Relaxed structures from a DFT study of these cases:
- a 2-atom Au cluster on monolayer WS2
- a single Au adatom on monolayer WS2
- a 3-atom Au cluster on monolayer WS2
- a 4-atom Au cluster on monolayer WS2
- a 5-atom Au cluster on monolayer WS2
- a 6-atom Au cluster on monolayer WS2

They can include metastable forms and reference structures, such as a clean host or a free molecule. Learned potentials proposed many of the starting structures, and made any amorphous part.

A slab (Au4S32W16), relaxed in r2SCAN+rVV10:
52
Lattice="12.6804 0 0 6.3402 10.9816 0 0 0 21.6" pbc="T T F"
S 1.578 0.914 1.993
S 4.76 0.899 2.001
S 7.928 0.91 2.005
S 11.092 0.913 2.003
S 3.162 3.668 1.969
S 6.355 3.669 1.98
S 9.513 3.663 2.001
S 12.678 3.665 1.999
S 4.757 6.412 1.994
S 7.93 6.409 2.002
S 11.097 6.408 2.01
S 14.258 6.411 2.01
S 6.338 9.15 2.005
S 9.511 9.143 2.003
S 12.682 9.149 2.011
S 15.847 9.152 2.009
W 4.757 2.759 3.522
W 9.512 0.001 3.571
W 12.678 0.001 3.564
W 1.59 2.748 3.553
W 7.926 2.746 3.56
W 11.096 2.745 3.561
W 3.173 5.487 3.551
W 6.34 5.492 3.556
W 9.511 5.491 3.568
W 12.678 5.487 3.573
W 7.926 8.236 3.568
W 11.097 8.238 3.575
W 14.265 8.241 3.573
W 17.433 8.235 3.568
W 9.495 10.976 3.556
W 12.692 10.975 3.574
S 1.583 0.92 5.125
S 4.741 0.937 5.093
S 7.929 0.922 5.133
S 11.097 0.918 5.129
S 3.185 3.656 5.093
S 6.331 3.659 5.111
S 9.51 3.658 5.127
S 12.685 3.653 5.128
S 4.754 6.398 5.126
S 7.921 6.403 5.126
S 11.094 6.404 5.137
S 14.271 6.387 5.14
S 6.339 9.151 5.129
S 9.506 9.156 5.132
S 12.681 9.151 5.142
S 15.853 9.152 5.137
Au 4.352 1.284 7.316
Au 14.696 5.321 7.293
Au 2.972 3.348 8.546
Au 3.991 1.315 9.841

A slab (Au4S32W16), relaxed in PBEsol:
52
Lattice="12.5852 0 0 6.2926 10.8991 0 0 0 21.4378" pbc="T T F"
S 1.573 0.91 1.959
S 4.72 0.91 1.959
S 7.865 0.91 1.965
S 11.013 0.91 1.965
S 3.146 3.637 1.975
S 6.294 3.635 1.968
S 9.439 3.636 1.972
S 12.583 3.636 1.968
S 4.719 6.358 1.97
S 7.865 6.354 1.971
S 11.013 6.354 1.971
S 14.158 6.358 1.97
S 6.292 9.079 1.965
S 9.439 9.082 1.988
S 12.586 9.08 1.965
S 15.731 9.082 1.967
W 3.146 0.019 3.536
W 9.439 0.001 3.53
W 4.724 2.721 3.533
W 7.864 2.725 3.535
W 11.013 2.725 3.535
W 14.153 2.721 3.533
W 6.292 5.448 3.539
W 12.586 5.448 3.539
W 9.439 5.451 3.541
W 15.731 5.458 3.538
W 4.72 8.176 3.534
W 7.851 8.166 3.541
W 11.027 8.166 3.54
W 14.158 8.177 3.535
W 6.295 10.897 3.528
W 12.583 10.897 3.528
S 1.57 0.912 5.103
S 4.723 0.912 5.103
S 7.865 0.906 5.098
S 11.013 0.906 5.098
S 3.146 3.623 5.104
S 6.291 3.629 5.106
S 9.439 3.63 5.104
S 12.586 3.629 5.106
S 4.721 6.363 5.106
S 7.862 6.353 5.109
S 11.016 6.353 5.109
S 14.157 6.363 5.106
S 6.287 9.087 5.105
S 9.439 9.081 5.083
S 12.591 9.087 5.105
S 15.732 9.087 5.1
Au 3.145 2.648 7.253
Au 9.44 9.307 7.318
Au 3.146 0.658 8.795
Au 9.441 9.17 9.872

A slab (Au4S32W16), relaxed in rev-vdW-DF2:
52
Lattice="12.6932 0 0 6.3466 10.9926 0 0 0 21.6218" pbc="T T F"
S 1.583 0.921 1.98
S 4.764 0.921 1.98
S 7.934 0.919 1.989
S 11.106 0.919 1.989
S 3.173 3.666 1.997
S 6.348 3.667 1.993
S 9.52 3.666 1.996
S 12.692 3.666 1.992
S 4.763 6.414 1.993
S 7.931 6.404 1.993
S 11.108 6.405 1.993
S 14.278 6.414 1.992
S 6.341 9.158 1.985
S 9.52 9.159 2.005
S 12.698 9.158 1.985
S 15.867 9.16 1.992
W 3.173 0.021 3.559
W 9.52 0.001 3.564
W 4.765 2.745 3.566
W 7.932 2.749 3.569
W 11.108 2.748 3.568
W 14.275 2.745 3.566
W 6.345 5.494 3.572
W 9.52 5.497 3.573
W 12.695 5.494 3.572
W 15.867 5.506 3.564
W 4.76 8.247 3.568
W 7.917 8.235 3.564
W 11.123 8.235 3.565
W 14.28 8.247 3.568
W 6.348 10.99 3.557
W 12.692 10.99 3.557
S 1.584 0.915 5.138
S 4.763 0.915 5.138
S 7.931 0.913 5.14
S 11.109 0.913 5.14
S 3.174 3.659 5.14
S 6.345 3.66 5.148
S 9.52 3.662 5.145
S 12.695 3.66 5.148
S 4.758 6.416 5.146
S 7.93 6.412 5.148
S 11.11 6.412 5.148
S 14.281 6.415 5.146
S 6.345 9.163 5.143
S 9.52 9.16 5.11
S 12.695 9.164 5.144
S 15.866 9.165 5.141
Au 3.173 2.712 7.356
Au 9.52 9.372 7.383
Au 3.174 0.67 8.871
Au 9.521 9.236 9.962

A slab (Au5S32W16, net moment 1 μB), relaxed in r2SCAN+rVV10:
53
Lattice="12.6804 0 0 6.3402 10.9816 0 0 0 21.6" pbc="T T F"
S 1.585 0.912 2
S 4.754 0.909 1.995
S 7.924 0.917 1.996
S 11.097 0.916 2
S 3.165 3.661 2.004
S 6.345 3.666 1.994
S 9.514 3.66 1.996
S 12.678 3.66 2.001
S 4.75 6.407 1.995
S 7.931 6.408 2.013
S 11.101 6.406 2.004
S 14.264 6.405 2.003
S 9.51 9.15 2.008
S 12.679 9.148 2.003
S 6.351 9.154 2
S 15.845 9.159 1.993
W 4.756 2.741 3.55
W 17.431 8.247 3.548
W 0 0.002 3.564
W 3.17 0.001 3.566
W 6.341 -0.001 3.56
W 9.507 0.005 3.56
W 7.93 2.745 3.557
W 11.093 2.744 3.563
W 14.255 2.737 3.562
W 6.335 5.493 3.564
W 9.52 5.483 3.564
W 12.68 5.486 3.567
W 15.848 5.492 3.566
W 7.928 8.238 3.572
W 11.095 8.235 3.568
W 14.266 8.238 3.563
S 1.584 0.912 5.13
S 4.76 0.917 5.121
S 7.923 0.918 5.124
S 11.093 0.915 5.125
S 3.172 3.645 5.12
S 6.342 3.651 5.116
S 9.508 3.656 5.129
S 12.677 3.656 5.129
S 4.738 6.432 5.098
S 7.945 6.391 5.134
S 11.099 6.404 5.13
S 14.264 6.408 5.131
S 6.336 9.155 5.127
S 9.515 9.155 5.133
S 12.683 9.153 5.126
S 15.85 9.159 5.122
Au 3.669 3.473 7.411
Au 4.925 5.925 7.38
Au 7.628 5.571 7.464
Au 6.056 4.105 8.921
Au 4.264 2.358 9.663

A slab (Au5S32W16, net moment 1 μB), relaxed in r2SCAN+rVV10:
53
Lattice="12.6804 0 0 6.3402 10.9816 0 0 0 21.6" pbc="T T F"
S 1.584 0.914 2.002
S 4.752 0.914 2
S 7.926 0.911 2.001
S 11.095 0.916 2.003
S 3.168 3.658 2
S 6.341 3.661 2.004
S 9.514 3.658 1.986
S 12.683 3.66 2
S 4.751 6.408 2.001
S 7.925 6.41 1.986
S 11.096 6.406 2.007
S 14.268 6.406 2.005
S 6.341 9.15 2.003
S 9.511 9.154 2
S 12.681 9.153 2.005
S 15.851 9.151 2.007
W -0.001 -0.001 3.563
W 3.167 -0.001 3.563
W 6.337 0.002 3.565
W 9.508 0 3.566
W 1.583 2.743 3.563
W 4.745 2.739 3.557
W 7.94 2.742 3.556
W 11.093 2.751 3.559
W 3.17 5.487 3.565
W 6.345 5.505 3.556
W 9.493 5.481 3.555
W 12.688 5.483 3.564
W 4.754 8.234 3.566
W 7.929 8.232 3.559
W 11.093 8.246 3.564
W 14.264 8.235 3.568
S 1.584 0.914 5.125
S 4.751 0.917 5.127
S 7.926 0.918 5.126
S 11.096 0.918 5.124
S 3.17 3.656 5.127
S 6.353 3.668 5.11
S 9.508 3.662 5.127
S 12.682 3.657 5.128
S 4.758 6.405 5.127
S 7.926 6.404 5.127
S 11.09 6.403 5.112
S 14.269 6.404 5.129
S 6.344 9.151 5.124
S 9.509 9.154 5.127
S 12.681 9.155 5.129
S 15.852 9.152 5.127
Au 6.856 3.957 7.329
Au 10.645 6.149 7.344
Au 8.742 5.05 8.82
Au 6.692 3.859 9.918
Au 10.784 6.237 9.934

A slab (Au5S32W16, net moment 1 μB), relaxed in r2SCAN+rVV10:
53
Lattice="12.6804 0 0 6.3402 10.9816 0 0 0 21.6" pbc="T T F"
S 1.586 0.918 2.008
S 4.752 0.913 1.991
S 7.931 0.917 1.99
S 11.097 0.909 2
S 3.169 3.656 1.995
S 6.345 3.664 1.991
S 9.512 3.661 1.994
S 12.683 3.655 2.008
S 4.753 6.408 1.998
S 7.92 6.411 2
S 11.092 6.41 2.006
S 14.256 6.4 1.999
S 15.852 9.148 1.996
S 6.342 9.152 2.007
S 9.512 9.151 2.008
S 12.676 9.152 1.993
W 6.344 0.008 3.549
W 0 0 3.57
W 3.174 0.002 3.567
W 1.594 2.746 3.571
W 4.765 2.744 3.55
W 7.927 2.746 3.555
W 11.088 2.737 3.56
W 3.172 5.484 3.557
W 6.336 5.491 3.561
W 9.5 5.489 3.559
W 12.67 5.486 3.572
W 7.925 8.236 3.57
W 11.1 8.243 3.569
W 14.261 8.241 3.556
W 17.434 8.236 3.566
W 15.849 10.978 3.56
S 1.589 0.915 5.134
S 4.763 0.919 5.122
S 7.926 0.918 5.12
S 11.089 0.909 5.129
S 12.669 3.643 5.127
S 3.203 3.666 5.129
S 6.343 3.659 5.121
S 9.505 3.658 5.125
S 4.749 6.402 5.128
S 7.918 6.403 5.128
S 11.074 6.407 5.126
S 14.27 6.41 5.114
S 15.844 9.148 5.127
S 6.339 9.151 5.131
S 9.513 9.155 5.133
S 12.701 9.175 5.128
Au 13.047 4.163 7.481
Au 3.01 4.469 7.537
Au 11.696 6.492 7.502
Au 13.284 8.623 7.562
Au 14.207 6.375 8.568

A slab (Au5S32W16, net moment 1 μB), relaxed in r2SCAN+rVV10:
53
Lattice="12.6804 0 0 6.3402 10.9816 0 0 0 21.6" pbc="T T F"
S 1.583 0.915 1.999
S 4.755 0.915 1.99
S 7.929 0.916 1.998
S 11.097 0.915 2.003
S 3.17 3.662 1.999
S 6.342 3.662 1.997
S 9.513 3.659 2.004
S 12.682 3.66 2.005
S 4.751 6.411 1.997
S 7.927 6.405 1.992
S 11.098 6.404 2.004
S 14.266 6.405 2.003
S 9.509 9.149 1.996
S 12.681 9.148 1.998
S 6.334 9.153 1.997
S 15.849 9.152 1.998
W 6.342 -0.001 3.558
W 1.586 2.745 3.565
W 4.756 2.748 3.558
W 7.927 2.745 3.564
W 11.098 2.744 3.569
W 3.172 5.492 3.564
W 6.34 5.5 3.554
W 9.509 5.492 3.565
W 12.684 5.489 3.568
W 7.917 8.232 3.554
W 11.096 8.235 3.564
W 14.269 8.235 3.564
W 17.431 8.239 3.562
W 6.34 10.98 3.565
W 9.508 10.98 3.557
W 15.853 10.979 3.564
S 1.585 0.913 5.134
S 4.753 0.916 5.095
S 7.927 0.913 5.13
S 11.096 0.912 5.13
S 3.172 3.662 5.133
S 6.343 3.677 5.117
S 9.512 3.661 5.13
S 12.684 3.659 5.132
S 4.756 6.41 5.126
S 7.924 6.407 5.128
S 11.096 6.404 5.13
S 14.269 6.407 5.13
S 6.337 9.149 5.127
S 9.497 9.141 5.117
S 12.683 9.151 5.13
S 15.85 9.152 5.13
Au 4.676 0.961 7.437
Au 6.012 3.296 7.469
Au 9.663 9.617 7.469
Au 5.288 2.171 9.732
Au 10.276 10.806 9.732

A slab (Au5S32W16, net moment 1 μB), relaxed in r2SCAN+rVV10:
53
Lattice="12.6804 0 0 6.3402 10.9816 0 0 0 21.6" pbc="T T F"
S 1.584 0.916 2.006
S 4.755 0.913 2.003
S 7.925 0.912 2.002
S 11.097 0.916 2.006
S 3.172 3.652 1.995
S 6.34 3.657 2
S 9.508 3.652 1.995
S 12.68 3.658 1.999
S 4.761 6.408 1.992
S 7.919 6.408 1.992
S 11.095 6.408 1.996
S 14.265 6.408 1.996
S 6.34 9.154 2.005
S 9.509 9.155 2.001
S 12.68 9.155 1.999
S 15.852 9.155 2.001
W 3.181 5.485 3.548
W 9.499 5.485 3.547
W 0 0.001 3.569
W 3.17 0.002 3.568
W 6.34 0.001 3.566
W 9.511 0.002 3.568
W 1.587 2.749 3.566
W 4.756 2.743 3.564
W 7.925 2.743 3.563
W 11.093 2.749 3.566
W 6.34 5.491 3.56
W 12.681 5.489 3.56
W 4.755 8.234 3.564
W 7.926 8.234 3.564
W 11.095 8.242 3.562
W 14.266 8.242 3.562
S 1.585 0.918 5.13
S 4.756 0.916 5.13
S 7.925 0.916 5.13
S 11.095 0.918 5.13
S 3.175 3.664 5.127
S 6.34 3.66 5.125
S 9.505 3.664 5.127
S 12.68 3.664 5.133
S 4.755 6.402 5.125
S 7.925 6.402 5.124
S 11.084 6.403 5.103
S 14.277 6.403 5.104
S 6.34 9.148 5.128
S 9.508 9.152 5.13
S 12.68 9.152 5.132
S 15.853 9.152 5.13
Au 11.25 6.349 7.4
Au 14.108 6.343 7.402
Au 12.676 6.246 9.66
Au 15.255 6.231 9.769
Au 10.096 6.251 9.765

A slab (Au5S32W16, net moment 0.9 μB), relaxed in PBEsol:
53
Lattice="12.5852 0 0 6.2926 10.8991 0 0 0 21.4378" pbc="T T F"
S 1.574 0.914 1.977
S 4.716 0.906 1.958
S 7.872 0.909 1.955
S 11.014 0.903 1.967
S 3.143 3.628 1.965
S 6.296 3.638 1.955
S 9.443 3.635 1.961
S 12.589 3.629 1.982
S 4.716 6.36 1.964
S 7.862 6.362 1.967
S 11.011 6.363 1.981
S 14.146 6.351 1.972
S 6.294 9.083 1.974
S 9.444 9.081 1.977
S 12.58 9.082 1.965
S 15.731 9.078 1.964
W 0 0 3.541
W 3.151 0.002 3.539
W 6.297 0.009 3.521
W 1.583 2.726 3.548
W 4.73 2.724 3.521
W 7.867 2.726 3.523
W 11.004 2.716 3.534
W 3.148 5.444 3.53
W 6.288 5.449 3.531
W 9.427 5.447 3.534
W 4.718 8.173 3.537
W 7.866 8.174 3.541
W 11.017 8.182 3.547
W 14.154 8.179 3.531
W 15.729 10.895 3.531
W 12.575 5.444 3.553
S 1.577 0.904 5.11
S 4.728 0.913 5.096
S 7.867 0.914 5.094
S 11.004 0.9 5.104
S 3.184 3.642 5.11
S 6.297 3.631 5.094
S 9.431 3.628 5.101
S 12.573 3.611 5.109
S 4.714 6.353 5.104
S 7.855 6.355 5.104
S 10.986 6.359 5.109
S 14.167 6.362 5.098
S 6.291 9.081 5.106
S 9.438 9.088 5.11
S 12.611 9.111 5.111
S 15.725 9.08 5.104
Au 12.955 4.119 7.423
Au 11.618 6.446 7.427
Au 3.004 4.443 7.456
Au 13.23 8.551 7.459
Au 14.098 6.318 8.527

A slab (Au5S32W16, net moment 0.9 μB), relaxed in rev-vdW-DF2:
53
Lattice="12.6932 0 0 6.3466 10.9926 0 0 0 21.6218" pbc="T T F"
S 1.588 0.909 1.989
S 4.76 0.915 1.986
S 7.939 0.917 1.991
S 11.106 0.917 2.002
S 3.175 3.662 1.978
S 6.35 3.666 1.986
S 9.524 3.654 1.991
S 12.689 3.661 1.999
S 4.759 6.416 1.987
S 7.925 6.414 1.985
S 11.1 6.416 1.989
S 14.274 6.413 1.985
S 6.346 9.164 1.996
S 9.523 9.16 1.992
S 12.694 9.166 1.993
S 15.868 9.163 1.992
W 0.002 0.001 3.573
W 3.177 0.001 3.568
W 6.35 0.011 3.563
W 1.598 2.743 3.558
W 4.762 2.749 3.558
W 7.932 2.748 3.565
W 11.105 2.745 3.58
W 3.174 5.491 3.555
W 6.341 5.496 3.564
W 9.506 5.49 3.556
W 12.688 5.499 3.568
W 4.759 8.244 3.569
W 7.933 8.244 3.566
W 11.11 8.248 3.567
W 14.281 8.248 3.564
W 15.865 10.991 3.575
S 1.593 0.917 5.144
S 4.761 0.923 5.141
S 7.932 0.921 5.147
S 3.179 3.664 5.136
S 6.343 3.664 5.139
S 9.512 3.667 5.147
S 12.718 3.662 5.144
S 4.752 6.408 5.143
S 7.925 6.411 5.14
S 11.08 6.404 5.122
S 14.29 6.41 5.134
S 6.348 9.158 5.145
S 9.521 9.161 5.144
S 12.711 9.179 5.149
S 15.864 9.154 5.149
S 11.106 0.91 5.154
Au 13.315 4.078 7.443
Au 11.687 6.326 7.44
Au 13.275 8.559 7.524
Au 13.908 6.44 8.928
Au 14.867 4.068 9.551

A slab (Au5S32W16, net moment 0.5 μB), relaxed in PBEsol:
53
Lattice="12.5852 0 0 6.2926 10.8991 0 0 0 21.4378" pbc="T T F"
S 1.573 0.907 1.968
S 4.719 0.909 1.967
S 7.869 0.909 1.969
S 11.014 0.909 1.969
S 3.147 3.633 1.968
S 6.293 3.633 1.965
S 9.44 3.632 1.973
S 12.586 3.633 1.97
S 4.715 6.361 1.965
S 7.867 6.357 1.962
S 11.014 6.357 1.973
S 14.158 6.356 1.969
S 6.287 9.085 1.965
S 9.44 9.082 1.965
S 12.586 9.079 1.97
S 15.73 9.083 1.965
W 0 -0.001 3.537
W 1.573 2.725 3.537
W 4.72 2.729 3.535
W 7.865 2.726 3.539
W 11.015 2.723 3.539
W 12.588 5.447 3.539
W 3.147 5.45 3.536
W 6.292 5.454 3.528
W 9.437 5.45 3.538
W 7.862 8.173 3.528
W 11.011 8.174 3.539
W 14.163 8.172 3.536
W 17.302 8.176 3.533
W 9.435 10.896 3.535
W 12.588 10.897 3.536
W 15.736 10.896 3.535
S 1.57 0.907 5.112
S 4.717 0.909 5.08
S 7.871 0.905 5.106
S 11.013 0.906 5.106
S 3.146 3.637 5.112
S 6.293 3.65 5.1
S 9.442 3.633 5.106
S 12.587 3.632 5.108
S 4.719 6.362 5.101
S 7.863 6.36 5.103
S 11.014 6.355 5.106
S 14.161 6.358 5.106
S 6.289 9.08 5.101
S 9.425 9.074 5.1
S 12.59 9.079 5.107
S 15.732 9.082 5.105
Au 4.63 0.96 7.402
Au 5.958 3.292 7.43
Au 9.569 9.541 7.43
Au 5.232 2.167 9.69
Au 10.18 10.733 9.69

A slab (Au5S32W16), relaxed in rev-vdW-DF2:
53
Lattice="12.6932 0 0 6.3466 10.9926 0 0 0 21.6218" pbc="T T F"
S 1.586 0.916 1.99
S 4.761 0.916 1.988
S 7.937 0.916 1.991
S 11.108 0.917 1.992
S 3.173 3.665 1.99
S 6.347 3.664 1.983
S 9.521 3.663 1.995
S 12.694 3.664 1.994
S 4.755 6.415 1.988
S 7.933 6.412 1.984
S 11.108 6.412 1.995
S 14.28 6.41 1.992
S 6.342 9.163 1.988
S 9.52 9.16 1.983
S 12.694 9.157 1.991
S 15.865 9.161 1.988
W -0.001 -0.001 3.568
W 1.586 2.749 3.569
W 7.932 2.749 3.568
W 11.109 2.746 3.571
W 4.761 2.754 3.563
W 3.174 5.497 3.568
W 6.346 5.499 3.558
W 9.518 5.498 3.568
W 12.696 5.495 3.571
W 7.931 8.244 3.559
W 11.105 8.245 3.568
W 14.285 8.242 3.567
W 17.451 8.246 3.563
W 9.515 10.989 3.563
W 12.698 10.99 3.566
W 15.871 10.99 3.567
S 4.757 0.918 5.115
S 7.938 0.913 5.146
S 11.108 0.913 5.146
S 6.347 3.679 5.133
S 9.521 3.665 5.145
S 12.695 3.663 5.148
S 4.76 6.417 5.141
S 7.931 6.414 5.144
S 11.107 6.411 5.145
S 14.283 6.413 5.146
S 6.343 9.158 5.141
S 9.507 9.153 5.133
S 12.698 9.157 5.146
S 15.868 9.159 5.145
S 1.583 0.915 5.151
S 3.173 3.667 5.151
Au 4.682 0.961 7.482
Au 6.032 3.327 7.518
Au 9.657 9.6 7.519
Au 5.294 2.187 9.797
Au 10.276 10.81 9.797

A slab (Au6S32W16), relaxed in r2SCAN+rVV10:
54
Lattice="12.6804 0 0 6.3402 10.9816 0 0 0 21.6" pbc="T T F"
S 1.586 0.915 2.004
S 4.751 0.918 1.998
S 7.927 0.917 1.993
S 11.1 0.918 2.001
S 3.172 3.663 2.004
S 6.338 3.664 2.005
S 9.513 3.665 2.004
S 12.681 3.661 2.004
S 4.757 6.403 2.005
S 7.924 6.405 2.009
S 11.094 6.403 2.003
S 14.266 6.401 1.999
S 6.346 9.151 2.004
S 9.506 9.152 2.003
S 12.682 9.151 1.992
S 15.853 9.152 1.993
W 6.339 -0.001 3.553
W 1.584 2.744 3.567
W 4.751 2.746 3.564
W 7.923 2.744 3.559
W 11.095 2.748 3.564
W 3.17 5.487 3.565
W 6.337 5.489 3.569
W 9.508 5.492 3.568
W 12.677 5.488 3.563
W 4.753 8.235 3.559
W 7.924 8.234 3.569
W 11.095 8.236 3.558
W 14.264 8.235 3.554
W 6.343 10.98 3.563
W 9.507 10.98 3.563
W 15.848 10.98 3.556
S 1.586 0.914 5.13
S 4.759 0.916 5.119
S 7.925 0.916 5.111
S 11.095 0.915 5.122
S 3.17 3.66 5.132
S 6.342 3.658 5.128
S 9.508 3.66 5.127
S 12.681 3.662 5.13
S 4.754 6.409 5.129
S 7.925 6.405 5.129
S 11.097 6.411 5.127
S 14.268 6.409 5.12
S 6.338 9.149 5.127
S 9.516 9.15 5.128
S 12.682 9.152 5.11
S 15.852 9.15 5.112
Au 5.426 0.491 7.462
Au 10.383 0.51 7.466
Au 14.225 7.203 7.463
Au 15.602 9.273 8.346
Au 7.904 0.646 8.354
Au 12.879 9.271 8.387

A slab (Au6S32W16), relaxed in r2SCAN+rVV10:
54
Lattice="12.6804 0 0 6.3402 10.9816 0 0 0 21.6" pbc="T T F"
S 1.582 0.918 2.004
S 4.752 0.917 1.99
S 7.929 0.917 1.99
S 11.099 0.918 2.004
S 3.166 3.662 2.004
S 6.34 3.663 1.999
S 9.515 3.662 2.004
S 12.68 3.66 2.011
S 4.753 6.405 1.998
S 7.928 6.405 1.997
S 11.097 6.402 2.004
S 14.264 6.402 2.004
S 9.508 9.15 1.999
S 12.68 9.147 1.99
S 15.853 9.149 1.998
S 6.34 9.154 1.997
W 3.169 0 3.559
W 6.34 0 3.553
W 9.511 -0.001 3.558
W 1.585 2.745 3.571
W 4.755 2.746 3.559
W 7.925 2.746 3.559
W 11.095 2.745 3.571
W 3.171 5.492 3.568
W 6.34 5.497 3.558
W 9.509 5.492 3.567
W 12.68 5.491 3.571
W 4.76 8.232 3.558
W 7.919 8.233 3.558
W 11.095 8.236 3.559
W 14.266 8.236 3.559
W 6.34 10.98 3.567
S 1.589 0.912 5.132
S 4.755 0.915 5.111
S 7.926 0.915 5.111
S 11.092 0.912 5.132
S 3.174 3.659 5.133
S 6.341 3.664 5.123
S 9.507 3.659 5.132
S 12.68 3.661 5.134
S 4.757 6.407 5.128
S 7.924 6.407 5.128
S 11.095 6.41 5.132
S 14.266 6.41 5.132
S 6.341 9.149 5.128
S 15.853 9.15 5.123
S 9.508 9.15 5.123
S 12.681 9.152 5.111
Au 6.344 2.819 7.421
Au 10.238 9.562 7.425
Au 15.122 9.564 7.423
Au 4.985 0.78 8.412
Au 7.704 0.783 8.419
Au 12.681 9.411 8.425

A slab (Au6S32W16), relaxed in r2SCAN+rVV10:
54
Lattice="12.6804 0 0 6.3402 10.9816 0 0 0 21.6" pbc="T T F"
S 1.575 0.921 1.992
S 4.76 0.917 1.988
S 7.928 0.918 2.004
S 11.092 0.916 2.002
S 3.17 3.663 1.999
S 6.343 3.662 2.003
S 9.51 3.66 2.004
S 12.678 3.663 2.001
S 4.757 6.405 2.003
S 7.925 6.403 2.003
S 11.095 6.403 2.003
S 14.268 6.404 2.001
S 9.511 9.146 1.988
S 12.684 9.149 1.996
S 6.338 9.15 1.999
S 15.854 9.15 2.001
W 3.165 0.003 3.542
W 6.338 -0.001 3.558
W 12.676 -0.001 3.561
W 4.755 2.745 3.56
W 7.926 2.75 3.568
W 11.095 2.745 3.568
W 14.264 2.75 3.56
W 3.174 5.49 3.565
W 6.34 5.491 3.567
W 9.507 5.488 3.567
W 12.684 5.489 3.564
W 4.758 8.234 3.566
W 7.925 8.237 3.56
W 11.095 8.237 3.559
W 14.27 8.234 3.56
W 15.854 10.979 3.565
S 1.585 0.915 5.117
S 4.744 0.914 5.111
S 7.923 0.92 5.128
S 11.097 0.914 5.131
S 3.172 3.658 5.128
S 6.337 3.659 5.132
S 9.511 3.66 5.134
S 12.682 3.66 5.13
S 4.756 6.405 5.13
S 7.926 6.41 5.132
S 11.089 6.404 5.127
S 14.269 6.405 5.13
S 12.685 9.148 5.121
S 15.853 9.148 5.13
S 6.343 9.151 5.129
S 9.506 9.162 5.111
Au 2.195 0.555 7.45
Au 6.987 0.863 7.459
Au 10.668 7.234 7.464
Au 12.165 9.443 7.637
Au 4.606 0.735 8.538
Au 9.589 9.363 8.537

A slab (Au6S32W16), relaxed in r2SCAN+rVV10:
54
Lattice="12.6804 0 0 6.3402 10.9816 0 0 0 21.6" pbc="T T F"
S 1.582 0.913 1.997
S 4.759 0.919 1.999
S 7.927 0.913 2.004
S 11.094 0.911 2.005
S 3.175 3.662 1.999
S 6.341 3.661 2.002
S 9.509 3.655 1.996
S 12.683 3.652 2
S 4.754 6.408 2.004
S 7.92 6.408 1.996
S 11.096 6.407 1.988
S 14.271 6.407 1.996
S 6.336 9.152 2.005
S 9.504 9.158 2
S 12.684 9.155 1.995
S 15.85 9.151 2.007
W 0.001 0.001 3.569
W 3.17 0.011 3.559
W 6.34 0.001 3.565
W 9.509 -0.001 3.57
W 1.594 2.74 3.559
W 4.758 2.747 3.565
W 7.925 2.744 3.564
W 11.092 2.743 3.565
W 3.171 5.49 3.565
W 6.339 5.491 3.564
W 9.506 5.488 3.553
W 12.688 5.487 3.551
W 4.754 8.236 3.57
W 7.921 8.235 3.565
W 11.096 8.244 3.55
W 14.262 8.234 3.564
S 1.587 0.916 5.13
S 4.756 0.918 5.129
S 7.923 0.916 5.131
S 11.095 0.916 5.133
S 3.173 3.66 5.129
S 6.342 3.661 5.128
S 9.508 3.662 5.127
S 12.689 3.654 5.117
S 4.754 6.404 5.131
S 7.926 6.403 5.127
S 11.096 6.406 5.088
S 14.262 6.403 5.129
S 15.846 9.148 5.13
S 6.34 9.15 5.133
S 9.509 9.162 5.117
S 12.676 9.15 5.129
Au 12.453 4.078 7.481
Au 11.105 6.412 7.456
Au 9.759 8.746 7.48
Au 11.818 5.187 9.737
Au 10.402 7.643 9.736
Au 11.086 6.401 11.921

A slab (Au6S32W16), relaxed in PBEsol:
54
Lattice="12.5852 0 0 6.2926 10.8991 0 0 0 21.4378" pbc="T T F"
S 1.569 0.91 1.969
S 4.717 0.911 1.964
S 7.868 0.91 1.963
S 11.016 0.911 1.97
S 3.143 3.635 1.97
S 6.292 3.635 1.969
S 9.443 3.635 1.97
S 12.585 3.633 1.972
S 4.717 6.357 1.965
S 7.868 6.357 1.965
S 11.012 6.354 1.97
S 14.158 6.354 1.969
S 6.293 9.084 1.966
S 9.437 9.081 1.969
S 12.585 9.079 1.964
S 15.734 9.081 1.969
W 3.146 0.001 3.532
W 6.293 0 3.532
W 9.439 0.001 3.533
W 1.573 2.725 3.539
W 4.719 2.725 3.534
W 7.867 2.725 3.533
W 11.012 2.725 3.54
W 12.585 5.449 3.539
W 3.148 5.451 3.538
W 6.293 5.456 3.531
W 9.437 5.45 3.539
W 4.725 8.171 3.533
W 7.861 8.171 3.533
W 11.013 8.174 3.533
W 14.158 8.174 3.533
W 6.293 10.897 3.539
S 1.575 0.908 5.105
S 4.718 0.908 5.099
S 7.867 0.908 5.099
S 11.01 0.907 5.106
S 3.147 3.632 5.106
S 6.293 3.633 5.105
S 9.437 3.632 5.106
S 12.585 3.633 5.106
S 4.722 6.358 5.104
S 7.863 6.358 5.104
S 11.013 6.359 5.106
S 14.158 6.359 5.105
S 6.293 9.081 5.104
S 9.439 9.083 5.105
S 12.585 9.082 5.099
S 15.73 9.083 5.105
Au 6.297 2.786 7.349
Au 10.175 9.502 7.349
Au 14.998 9.504 7.349
Au 4.943 0.779 8.413
Au 7.645 0.778 8.418
Au 12.586 9.338 8.421
